Relaxed structures: amorphous As35Se37.7Te27.3

A learned potential made each cell by melting and quenching, and set its density. DFT then relaxed only the atoms.

A cell of the glass (As28Se30Te22), relaxed in r2SCAN-D3:
80
Lattice="13.6424 0 0 0 13.6424 0 0 0 13.6424" pbc="T T T"
Se 11.082 12.1 0.066
Te 3.155 6.707 0.295
Te 1.194 1.702 0.385
Se 8.98 3.362 0.425
Se 12.413 2.499 0.501
As 13.041 10.809 0.518
As 12.87 4.851 0.606
Se 7.608 13.292 0.879
As 7.012 2.002 1.051
Te 9.699 8.658 1.394
As 7.532 6.021 2.139
Se 2.086 2.744 2.486
Se 11.509 5.293 2.561
Se 5.813 4.354 2.704
As 6.138 8.037 2.731
Te 11.96 9.693 2.663
Se 7.886 9.689 2.913
Se 3.179 12.425 2.945
Se 13.144 0.09 3.082
Te 9.368 2.301 3.648
As 13.159 6.59 3.782
Te 2.537 8.61 3.807
As 4.064 5.434 3.94
As 1.441 11.027 3.978
Se 5.849 0.849 4.079
As 9.441 13.372 4.203
As 1.157 1.402 4.309
As 11.738 0.095 5.022
As 4.158 13.015 5.047
As 13.045 3.09 5.064
Te 5.693 7.14 5.242
Se 0.71 5.053 5.308
Se 11.521 7.445 5.369
Te 5.701 10.87 5.395
Te 3.582 3.561 5.765
Te 12.111 11.288 5.95
Se 9.386 3.339 5.967
As 3.73 9.239 6.046
As 7.066 4.087 6.117
As 5.694 2.008 6.192
Se 2.005 11.223 6.278
Te 8.775 13.523 6.713
Te 9.238 10.757 7.019
Te 13.208 8.331 7.164
As 12.741 2.173 7.382
Se 8.345 7.72 7.463
Se 1.274 1.235 7.837
Se 2.445 6.234 8.306
Se 12.082 12.278 8.324
As 7.256 3.923 8.634
Se 12.897 4.241 8.637
Te 6.921 10.022 8.657
Te 9.162 5.745 8.822
As 0.671 12.851 8.984
Se 6.301 12.688 9.148
As 3.612 4.322 9.165
Se 5.707 5.471 9.635
Te 12.204 7.195 9.579
Te 1.604 9.657 9.759
Se 10.359 2.214 9.929
Te 3.974 13.033 9.955
As 2.924 7.471 10.293
As 12.752 9.508 10.693
Se 8.568 9.93 10.698
As 12.332 3.305 10.821
Se 13.506 13.564 11.219
Se 2.442 4.08 11.283
As 11.281 12.563 11.349
Se 5.323 9.292 11.631
Se 9.806 0.837 11.725
As 1.521 6.191 11.925
Te 11.218 5.414 12.195
As 7.789 4.458 12.293
As 6.773 12.836 12.306
Te 5.846 2.657 12.442
As 7.239 10.328 12.643
Te 4.166 12.801 12.763
Se 12.796 8.7 12.954
Se 7.1 6.531 13.484
Te 3.563 9.397 13.472

A cell of the glass (As28Se30Te22), relaxed in r2SCAN-D3:
80
Lattice="13.6424 0 0 0 13.6424 0 0 0 13.6424" pbc="T T T"
Se 11.736 1.413 0.317
Se 2.875 3.895 0.363
Se 5.192 6.986 0.809
Se 1.598 8.003 0.768
Se 1.81 0.217 0.859
Te 13.441 11.709 1.47
Te 0.086 2.343 1.555
Te 11.699 9.454 1.718
Se 3.831 10.386 1.922
Te 6.054 2.889 2.028
Te 8.729 7.107 2.021
Te 7.333 12.727 2.133
As 3.475 8.009 2.248
Te 8.721 3.198 2.362
Te 12.05 4.631 2.778
As 6.347 6.351 2.813
As 6.991 8.748 3.139
Te 9.393 0.514 3.151
Se 5.215 13.283 3.522
Se 2.831 5.542 3.725
Se 13.148 8.598 3.739
As 1.881 3.428 4.296
Te 10.414 11.108 4.386
As 9.871 7.668 4.821
Te 0.32 0.162 4.901
As 13.307 4.265 5.028
Se 7.735 8.599 5.438
As 2.78 11.213 5.399
As 12.257 2.059 5.548
As 5.256 11.983 5.528
As 12.497 9.979 5.616
As 4.719 2.089 5.743
Te 9.462 5.213 5.721
Te 1.784 6.996 5.801
Te 3.828 8.837 5.939
Se 5.454 5.419 6.332
Se 2.62 3.003 6.573
Te 8.946 11.822 6.668
Te 9.217 0.911 6.788
Se 10.867 8.65 6.977
Se 5.136 0.166 7.122
Se 6.28 3.323 7.105
As 13.52 12.558 7.191
Se 2.129 11.806 7.622
As 13.207 2.711 7.762
As 6.559 6.906 7.827
Se 8.734 5.835 8.082
As 12.447 7.025 8.056
Se 0.612 8.471 8.07
Se 11.07 3.361 8.755
Se 0.036 0.648 8.904
As 5.199 10.794 8.976
As 10.261 1.138 9.188
As 3.491 5.819 9.435
Se 7.276 9.876 9.827
Se 5.804 6.088 10.032
As 7.831 12.241 10.004
Se 3.504 9.592 10.135
Se 8.135 1.833 10.171
Te 3.479 3.244 10.151
Se 11.606 7.323 10.301
As 11.615 9.714 10.387
As 5.41 12.779 10.511
Te 0.701 3.227 11.042
Se 0.115 10.112 11.433
Se 2.598 6.687 11.54
As 11.528 2.967 12.139
Se 8.547 4.924 12.103
As 4.63 9.433 12.255
Te 9.108 12.323 12.331
Se 1.451 13.319 12.267
As 8.857 2.552 12.367
As 4.657 4.13 12.433
Te 9.857 9.713 12.394
As 12.996 12.131 12.531
Se 5.1 11.802 12.659
As 1.222 5.13 12.789
Te 5.794 1.828 13.085
Te 10.823 5.269 13.277
As 2.519 10.089 13.533

A cell of the glass (As28Se30Te22), relaxed in r2SCAN-D3:
80
Lattice="13.6424 0 0 0 13.6424 0 0 0 13.6424" pbc="T T T"
As 9.403 9.159 0.304
Se 13.25 1.652 0.374
As 1.327 7.205 0.352
Se 7.057 9.765 0.55
Te 7.168 12.385 0.555
Se 3.492 10.595 1.005
Te 8.916 3.221 1.461
Te 2.799 3.193 1.681
Te 4.628 12.737 1.737
Te 0.954 5.16 2.069
Se 9.79 7.577 2.122
As 13.578 11.079 2.419
Se 11.262 11.722 2.617
As 7.478 7.461 2.815
As 4.909 4.294 2.939
Se 3.47 7.357 2.861
As 10.933 2.887 3.024
As 4.514 9.545 2.97
Te 13.254 8.565 3.213
Se 5.978 2.12 3.282
As 13.229 0.996 3.9
Se 11.268 5.113 3.979
Se 7.585 10.962 4.003
Se 7.62 5.421 4.118
As 1.912 8.125 4.589
Se 2.983 10.259 4.702
Se 9.719 1.732 4.771
As 8.094 8.779 4.827
As 0.338 3.151 4.87
Se 11.131 11.832 4.956
Se 4.03 4.323 5.215
Te 1.552 13.529 5.277
As 4.883 2.021 5.467
As 11.583 0.46 5.654
Se 6.038 8.287 5.993
As 7.885 12.264 6.029
As 12.001 4.128 6.055
As 6.715 6.027 6.349
As 1.586 2.081 6.74
Se 0.16 9.878 6.657
Se 5.54 12.036 6.66
As 12.152 8.114 6.777
Te 0.073 5.963 6.889
Se 6.7 2.328 7.041
Te 9.157 6.468 7.332
Se 8.631 10.564 7.584
As 10.764 11.399 8.305
Se 2.431 11.749 8.284
Se 13.497 1.611 8.356
Te 4.989 1.625 8.779
As 4.161 8.964 8.889
As 5.897 12.795 8.913
As 0.776 10.025 9.008
Se 2.017 7.944 9.233
Se 10.31 13.54 9.318
Te 3.674 4.82 9.425
Te 8.6 4.796 9.41
Te 12.005 7.863 9.407
Te 5.552 6.803 9.601
Se 10.996 4.21 9.872
As 3.792 12.242 10.21
Te 1.348 1.984 10.384
Te 8.211 9.216 10.447
As 10.729 9.98 10.357
Se 7.885 1.429 10.898
Se 4.355 10.065 11.031
As 8.937 12.914 11.207
Te 0.317 4.528 11.328
As 12.323 0.561 12.081
As 3.442 4.343 12.103
Te 8.909 7.24 12.206
Se 0.408 12.422 12.184
Te 10.097 3.62 12.489
Te 6.077 1.456 12.742
Se 13.003 6.888 12.701
Te 6.058 4.218 12.85
Se 3.379 6.622 12.817
Se 10.421 13.119 13.105
As 12.604 3.954 13.53
Te 13.221 10.457 13.514

A cell of the glass (As28Se31Te22), relaxed in r2SCAN-D3:
81
Lattice="13.7003 0 0 0 13.7003 0 0 0 13.7003" pbc="T T T"
Se 9.611 6.142 0.105
Te 13.686 3.488 0.361
Se 5.972 5.148 0.769
Se 11.552 8.858 1.196
Se 11.335 0.147 1.261
Te 7.841 1.55 1.274
Te 5.294 9.034 1.275
Se 1.757 13.387 1.397
As 8.225 4.724 1.543
Se 0.856 7.545 1.562
As 13.651 10.046 1.562
Te 8.515 10.968 1.701
Se 6.951 12.904 2.052
As 1.024 1.879 2.208
Se 3.13 2.95 2.449
Se 11.059 3.578 2.432
As 12.354 6.99 2.553
Se 3.591 10.352 2.615
As 11.915 12.055 2.718
As 10.027 1.432 2.801
As 2.533 6.759 3.151
Te 8.214 6.771 3.214
As 4.265 0.955 3.279
As 9.922 11.136 3.947
As 3.418 8.749 4.44
Se 13.36 12.754 4.459
Se 5.912 2.042 4.678
As 11.558 4.18 4.796
Se 1.091 5.845 4.76
Te 11.736 8.111 4.872
Se 8.715 12.888 5.061
Se 2.94 0.342 5.233
Se 1.38 9.629 5.22
Se 13.328 2.628 5.319
Te 6.842 5.969 5.428
As 12.169 0.59 5.905
Se 9.674 3.111 5.857
As 0.247 7.613 6.241
Se 5.594 11.32 6.225
Se 2.982 3.574 6.406
As 7.906 9.645 6.543
As 4.466 1.644 6.588
Te 8.875 5.175 7.132
As 11.055 11.201 7.2
As 8.668 11.89 7.261
Se 3.242 7.101 7.73
Te 10.309 8.758 7.77
Te 0.099 0.064 7.9
Te 13.188 4.924 7.898
As 4.823 10.762 8.303
As 3.155 4.742 8.476
Te 8.771 1.254 8.579
Se 5.521 4.24 8.746
Te 6.637 8.821 8.742
Te 0.593 9.701 9.232
Te 11.933 12.377 9.397
Te 10.742 3.07 9.552
As 2.141 7.616 9.82
Se 5.683 12.572 9.914
Se 3.147 1.362 9.959
Te 11.836 5.955 10.075
As 8.352 10.329 10.281
As 1.008 2.378 10.587
Se 7.806 5.988 10.685
As 5.499 5.376 10.844
As 7.913 1.121 11.046
Te 3.837 9.177 11.148
As 2.461 13.08 11.178
As 12.881 9.393 11.455
Se 0.341 0.382 11.787
Se 9.491 8.894 11.828
As 6.709 11.412 11.764
Se 9.628 2.554 11.905
Se 8.764 12.713 12.023
Te 13.477 6.897 12.096
Se 1.921 3.692 12.434
Te 5.549 3.422 12.65
As 7.839 7.33 12.683
Se 0.589 10.636 13.028
Te 3.661 7.547 13.369
Te 3.737 13.366 13.527

A cell of the glass (As28Se30Te22), relaxed in r2SCAN-D3:
80
Lattice="13.6424 0 0 0 13.6424 0 0 0 13.6424" pbc="T T T"
As 10.928 2.552 0.333
Se 10.808 0.144 0.386
Te 5.728 8.229 0.445
As 5.349 4.371 0.538
Te 11.675 6.03 1.129
Se 1.683 7.81 1.134
Se 3.286 13.268 1.11
As 9.642 7.791 1.218
As 0.866 13.422 1.224
Se 5.77 2.252 1.512
Se 5.099 10.404 1.572
Se 9.573 2.988 2.274
As 13.531 8.612 2.524
Te 10.707 11.442 2.51
Te 13.309 3.07 3.218
Se 9.915 9.066 3.23
As 11.189 4.549 3.29
Se 3.763 7.073 3.315
Te 1.202 10.764 3.445
As 1.857 5.35 3.633
Te 7.225 5.39 3.642
Te 6.608 13.062 3.64
Te 5.101 3.155 3.802
Se 2.783 1.518 3.931
Te 13.619 6.938 4.549
Te 12.544 11.823 4.524
Se 6.111 9.042 4.891
As 7.325 1.601 4.962
As 5.384 6.74 5.007
As 8.548 12.009 5.032
Te 9.613 6.691 5.744
Se 9.519 0.376 5.754
Se 2.501 4.751 5.902
As 2.438 2.331 6.097
Te 13.226 2.119 6.397
As 9.988 4.173 6.529
As 7.835 9.113 6.577
Se 2.819 12.381 6.632
Te 5.775 1.421 7.05
Se 12.281 4.418 7.225
Se 7.053 11.472 7.185
As 7.046 5.62 7.563
Te 11.398 7.888 7.584
As 1.263 10.832 7.642
Te 2.68 8.556 7.682
As 10.846 12.469 8.408
Se 6.934 7.887 8.47
As 8.206 0.95 8.62
Te 4.751 4.829 8.648
Se 8.883 4.445 8.674
As 3.612 12.935 8.877
As 8.443 12.149 9.092
Te 0.193 1.339 9.162
Se 2.712 1.507 9.414
As 0.884 7.739 9.402
As 10.06 9.192 9.518
Se 10.622 0.779 9.766
Te 1.61 5.231 9.826
Se 11.826 10.757 9.946
Se 1.844 11.636 9.855
Se 6.595 1.525 10.374
Te 5.457 10.277 10.568
As 4.557 5.682 11.097
Se 7.09 5.885 11.225
Se 10.481 7.723 11.408
Se 1.83 8.639 11.444
Se 4.864 12.334 11.966
Te 0.069 5.084 12.105
As 7.223 9.037 12.051
As 9.212 2.921 12.173
Se 4.358 3.54 12.221
As 12.528 13.261 12.303
Se 7.711 1.089 12.398
Se 0.494 1.278 12.898
As 0.193 7.674 12.863
Te 8.63 10.992 13.026
As 10.725 9.358 13.197
Te 7.967 4.957 13.418
Se 0.135 11.555 13.536
As 3.488 11.196 13.584

A cell of the glass (As28Se30Te21), relaxed in r2SCAN-D3:
79
Lattice="13.5748 0 0 0 13.5748 0 0 0 13.5748" pbc="T T T"
Te 11.259 0.432 0.115
Se 7.843 7.34 0.152
As 5.548 0.137 0.627
As 1.423 7.36 0.615
Te 6.335 3.936 0.947
Se 2.526 1.162 1.386
Te 13.265 4.202 1.425
As 13.223 10.533 1.471
Te 4.729 8.635 1.727
Te 4.504 5.823 1.891
As 9.798 9.817 2.048
Se 4.946 11.99 2.236
Te 11.692 2.065 2.273
Te 10.38 7.191 2.337
Se 0.293 8.372 2.43
As 1.876 3.861 2.995
Se 8.104 4.135 2.952
Se 11.584 10.855 3.252
As 3.335 13.479 3.286
Se 1.473 12.01 3.649
Se 8.843 0.564 3.675
As 7.982 7.374 3.796
Se 8.184 9.797 3.893
Se 5.522 2.002 4.315
As 1.861 5.879 4.485
As 7.831 2.544 4.708
Te 1.008 2.344 4.929
As 4.195 5.21 5.139
Se 11.986 4.891 5.514
As 11.396 7.236 5.501
Se 9.063 6.662 5.825
Te 5.077 7.668 5.831
Te 9.894 13.288 5.82
Se 1.39 9.376 5.904
As 2.309 11.598 5.851
As 0.691 4.597 6.281
Se 11.36 1.692 6.415
Te 4.893 0.974 6.581
Te 5.913 11.956 6.685
Se 0.662 12.878 7.088
Te 3.799 4.04 7.493
Se 11.382 10.015 7.652
Se 6.282 4.553 7.923
As 11.51 7.66 7.943
As 6.177 6.958 8.121
Se 0.353 7.17 8.243
As 1.048 9.467 8.277
As 7.866 12.365 8.46
As 10.285 2.145 8.569
Se 9.51 4.433 8.643
As 3.929 6.848 9.238
As 1.815 12.666 9.179
Te 3.405 9.383 9.453
Te 6.813 1.005 9.557
Se 12.386 2.873 9.573
Se 6.774 10.63 9.744
Se 2.359 1.389 9.846
As 11.477 10.21 10.127
As 11.353 4.934 10.21
Se 9.72 8.52 10.48
Se 13.498 12.578 10.622
Te 1.043 5.313 10.828
Se 10.015 12.021 10.786
Se 8.454 2.133 11.19
Te 6.893 7.249 11.33
As 8.378 10.342 11.495
Te 4.787 3.792 11.614
As 0.88 1.132 11.722
As 4.445 6.416 11.696
Te 13.399 7.717 12.132
Se 4.355 13.097 12.219
Te 10.455 4.364 12.671
Te 2.195 3.725 12.804
As 10.15 6.987 13.193
As 2.151 13.091 13.243
Se 11.806 9.839 13.297
As 8.749 1.328 13.5
Se 2.989 9.069 13.486
Se 7.671 12.76 13.499
